Relaxed structures: Fm-3m HfC(100) on Fm-3m Au(111)

11 cells of HfC(100) on 16 of Au(111), with [012] along [3-41]; the film is strained by +1.2% and −2.0% in the plane and +0.3% along its normal. The learned potential PET-MAD placed the film on the substrate, for up to three pairs of terminations. DFT then relaxed up to 6 Å on each side of the interface, with the rest of the substrate held and the rest of the film rigid, and the same atoms of each slab alone.

The interface (80 Au, 55 C and 55 Hf atoms), relaxed in r2SCAN+rVV10:
190
Lattice="-2.9074 10.0714 0 -11.6294 0 0 0 0 34.56" pbc="T T F"
Au -11.628 1.676 6.662
Au -8.721 1.676 6.662
Au -5.813 1.676 6.662
Au -2.906 1.676 6.662
Au -10.174 4.194 6.662
Au -7.267 4.194 6.662
Au -4.359 4.194 6.662
Au -1.452 4.194 6.662
Au -11.628 6.712 6.662
Au -8.721 6.712 6.662
Au -5.813 6.712 6.662
Au -2.906 6.712 6.662
Au -13.082 9.229 6.662
Au -10.174 9.229 6.662
Au -7.267 9.229 6.662
Au -4.359 9.229 6.662
Au -10.176 2.514 9.09
Au -7.268 2.514 9.09
Au -4.361 2.514 9.09
Au -1.454 2.514 9.09
Au -11.629 5.032 9.09
Au -8.722 5.032 9.09
Au -5.814 5.032 9.09
Au -2.907 5.032 9.09
Au -13.083 7.55 9.09
Au -10.176 7.55 9.09
Au -7.268 7.55 9.09
Au -4.361 7.55 9.09
Au -11.629 10.067 9.09
Au -8.722 10.067 9.09
Au -5.814 10.067 9.09
Au -2.907 10.067 9.09
Au -10.176 0.839 11.461
Au -7.268 0.839 11.461
Au -4.361 0.839 11.461
Au -1.454 0.839 11.461
Au -11.629 3.357 11.461
Au -8.722 3.357 11.461
Au -5.815 3.357 11.461
Au -2.907 3.357 11.461
Au -13.083 5.875 11.461
Au -10.176 5.875 11.461
Au -7.268 5.875 11.461
Au -4.361 5.875 11.461
Au -11.629 8.393 11.461
Au -8.722 8.393 11.461
Au -5.815 8.393 11.461
Au -2.907 8.393 11.461
Au -8.657 1.685 13.694
Au -10.149 4.244 13.698
Au -11.645 6.759 13.663
Au -10.027 9.18 13.715
Au -13.166 9.272 13.748
Au -11.762 1.633 13.825
Au -2.961 1.629 13.797
Au -1.578 4.112 13.817
Au -4.399 4.193 13.873
Au -8.575 6.632 13.877
Au -2.953 6.673 13.899
Au -4.384 9.191 13.922
Au -5.828 1.618 14.008
Au -7.221 9.174 14.041
Au -7.255 4.135 14.059
Au -5.766 6.688 14.054
Au -10.15 2.522 15.855
Au -11.728 5.112 15.885
Au -11.455 10.018 15.876
Au -10.175 7.483 16.006
Au -12.948 7.649 16.057
Au -4.225 2.488 16.188
Au -2.808 0.24 16.301
Au -11.276 0.096 16.41
Au -1.266 2.698 16.44
Au -5.709 4.693 16.409
Au -9.019 4.953 16.41
Au -7.394 2.371 16.456
Au -2.91 5.404 16.464
Au -7.15 7.084 16.491
Au -4.349 7.948 16.463
Au -8.606 9.735 16.471
C -10.565 0.26 18.658
Hf -1.181 0.728 18.747
C -3.406 1.167 18.692
Hf -5.641 1.644 18.73
C -7.885 2.101 18.663
Hf -10.152 2.554 18.683
C -12.414 3.002 18.668
Hf -3.023 3.463 18.732
C -5.271 3.949 18.685
C -9.738 4.845 18.655
Hf -12.009 5.32 18.694
C -2.625 5.734 18.689
C -7.114 6.704 18.705
Hf -9.354 7.128 18.717
C -11.605 7.589 18.685
Hf -13.857 8.051 18.724
C -4.465 8.474 18.698
Hf -6.707 8.971 18.741
C -8.951 9.443 18.678
Hf -11.201 9.86 18.687
Hf -7.493 4.381 18.756
Hf -4.867 6.212 18.754
C -10.151 2.554 20.935
C -11.999 5.298 20.945
C -11.21 9.881 20.941
Hf -10.547 0.266 20.995
C -1.164 0.722 20.973
Hf -3.411 1.18 21.019
C -5.657 1.64 20.965
Hf -7.904 2.091 20.993
Hf -12.397 3.014 20.995
C -3.016 3.467 20.969
Hf -5.261 3.929 21.017
C -7.51 4.385 20.974
Hf -9.755 4.841 20.996
Hf -2.617 5.755 21.003
C -4.865 6.214 20.979
Hf -7.115 6.68 21.007
C -9.36 7.134 20.959
Hf -11.604 7.59 21.001
C -13.849 8.046 20.964
Hf -4.466 8.502 21.009
C -6.715 8.965 20.974
Hf -8.962 9.424 20.998
C -10.547 0.266 23.296
Hf -1.165 0.722 23.297
C -3.411 1.181 23.296
Hf -5.658 1.638 23.297
C -7.904 2.097 23.296
Hf -10.151 2.553 23.297
C -12.397 3.012 23.296
Hf -3.015 3.469 23.297
C -5.261 3.928 23.296
Hf -7.508 4.385 23.297
C -9.754 4.844 23.296
Hf -12.001 5.3 23.297
C -2.618 5.759 23.296
Hf -4.865 6.216 23.297
C -7.111 6.675 23.296
Hf -9.358 7.131 23.297
C -11.604 7.59 23.296
Hf -13.851 8.047 23.297
C -4.468 8.506 23.296
Hf -6.715 8.962 23.297
C -8.961 9.421 23.296
Hf -11.208 9.878 23.297
Hf -10.547 0.265 25.575
C -1.165 0.721 25.63
Hf -3.41 1.18 25.575
C -5.658 1.636 25.63
Hf -7.904 2.096 25.575
C -10.151 2.552 25.63
Hf -12.397 3.011 25.575
C -3.015 3.468 25.63
Hf -5.261 3.927 25.575
C -7.508 4.383 25.63
Hf -9.754 4.843 25.575
C -12.002 5.299 25.63
Hf -2.618 5.758 25.575
C -4.865 6.214 25.63
Hf -7.111 6.674 25.575
C -9.358 7.13 25.63
Hf -11.604 7.589 25.575
C -13.852 8.045 25.63
Hf -4.468 8.505 25.575
C -6.715 8.961 25.63
Hf -8.961 9.42 25.575
C -11.209 9.877 25.63
Hf -1.165 0.721 27.835
Hf -5.658 1.637 27.835
Hf -10.151 2.553 27.835
Hf -3.015 3.468 27.835
Hf -7.508 4.384 27.835
Hf -12.002 5.299 27.835
Hf -4.865 6.215 27.835
Hf -9.358 7.13 27.835
Hf -13.852 8.046 27.835
Hf -6.715 8.961 27.835
Hf -11.209 9.877 27.835
C -10.547 0.262 27.916
C -3.411 1.178 27.916
C -7.904 2.093 27.916
C -12.397 3.009 27.916
C -5.261 3.924 27.916
C -9.754 4.84 27.916
C -2.618 5.755 27.916
C -7.111 6.671 27.916
C -11.604 7.587 27.916
C -4.468 8.502 27.916
C -8.961 9.418 27.916

The strained slab of Fm-3m HfC(100) alone (55 C and 55 Hf atoms), relaxed in r2SCAN+rVV10:
110
Lattice="-2.9074 10.0714 0 -11.6294 0 0 0 0 22.4" pbc="T T F"
C -10.554 0.262 6.562
Hf -1.172 0.721 6.642
C -3.418 1.178 6.562
Hf -5.665 1.637 6.642
C -7.911 2.094 6.562
Hf -10.158 2.552 6.642
C -12.405 3.009 6.562
Hf -3.022 3.468 6.642
C -5.268 3.925 6.562
Hf -7.515 4.383 6.642
C -9.761 4.84 6.562
Hf -12.008 5.299 6.642
C -2.625 5.756 6.562
Hf -4.872 6.215 6.642
C -7.118 6.671 6.562
Hf -9.365 7.13 6.642
C -11.612 7.587 6.562
Hf -13.858 8.046 6.642
C -4.475 8.502 6.562
Hf -6.722 8.961 6.642
C -8.969 9.418 6.562
Hf -11.215 9.877 6.642
Hf -10.554 0.263 8.902
C -1.172 0.721 8.866
Hf -3.418 1.179 8.902
C -5.665 1.637 8.866
Hf -7.911 2.094 8.902
C -10.158 2.552 8.866
Hf -12.405 3.01 8.902
C -3.022 3.468 8.866
Hf -5.268 3.926 8.902
C -7.515 4.383 8.866
Hf -9.761 4.841 8.902
C -12.008 5.299 8.866
Hf -2.625 5.757 8.902
C -4.872 6.214 8.866
Hf -7.119 6.672 8.902
C -9.365 7.13 8.866
Hf -11.612 7.588 8.902
C -13.858 8.046 8.866
Hf -4.476 8.503 8.902
C -6.722 8.961 8.866
Hf -8.969 9.419 8.902
C -11.215 9.877 8.866
C -10.554 0.264 11.201
Hf -1.172 0.721 11.201
C -3.418 1.18 11.201
Hf -5.665 1.636 11.201
C -7.911 2.095 11.201
Hf -10.158 2.552 11.201
C -12.404 3.011 11.201
Hf -3.022 3.467 11.201
C -5.268 3.926 11.201
Hf -7.515 4.383 11.201
C -9.761 4.842 11.201
Hf -12.008 5.298 11.201
C -2.625 5.758 11.201
Hf -4.872 6.214 11.201
C -7.118 6.673 11.201
Hf -9.365 7.13 11.201
C -11.611 7.589 11.201
Hf -13.859 8.045 11.201
C -4.475 8.504 11.201
Hf -6.722 8.961 11.201
C -8.968 9.42 11.201
Hf -11.216 9.876 11.201
Hf -10.554 0.263 13.479
C -1.172 0.719 13.535
Hf -3.418 1.179 13.479
C -5.665 1.635 13.535
Hf -7.911 2.094 13.479
C -10.159 2.55 13.535
Hf -12.404 3.01 13.479
C -3.022 3.466 13.535
Hf -5.268 3.925 13.479
C -7.516 4.381 13.535
Hf -9.761 4.841 13.479
C -12.009 5.297 13.535
Hf -2.625 5.756 13.479
C -4.873 6.213 13.535
Hf -7.118 6.672 13.479
C -9.366 7.128 13.535
Hf -11.611 7.588 13.479
C -13.859 8.044 13.535
Hf -4.475 8.503 13.479
C -6.723 8.959 13.535
Hf -8.968 9.419 13.479
C -11.216 9.875 13.535
Hf -1.172 0.72 15.74
Hf -5.665 1.635 15.74
Hf -10.159 2.551 15.74
Hf -3.022 3.466 15.74
Hf -7.516 4.382 15.74
Hf -12.009 5.298 15.74
Hf -4.872 6.213 15.74
Hf -9.366 7.129 15.74
Hf -13.859 8.044 15.74
Hf -6.723 8.96 15.74
Hf -11.216 9.876 15.74
C -10.554 0.26 15.82
C -3.418 1.176 15.82
C -7.911 2.091 15.82
C -12.405 3.007 15.82
C -5.268 3.923 15.82
C -9.761 4.838 15.82
C -2.625 5.754 15.82
C -7.118 6.669 15.82
C -11.612 7.585 15.82
C -4.475 8.501 15.82
C -8.969 9.416 15.82
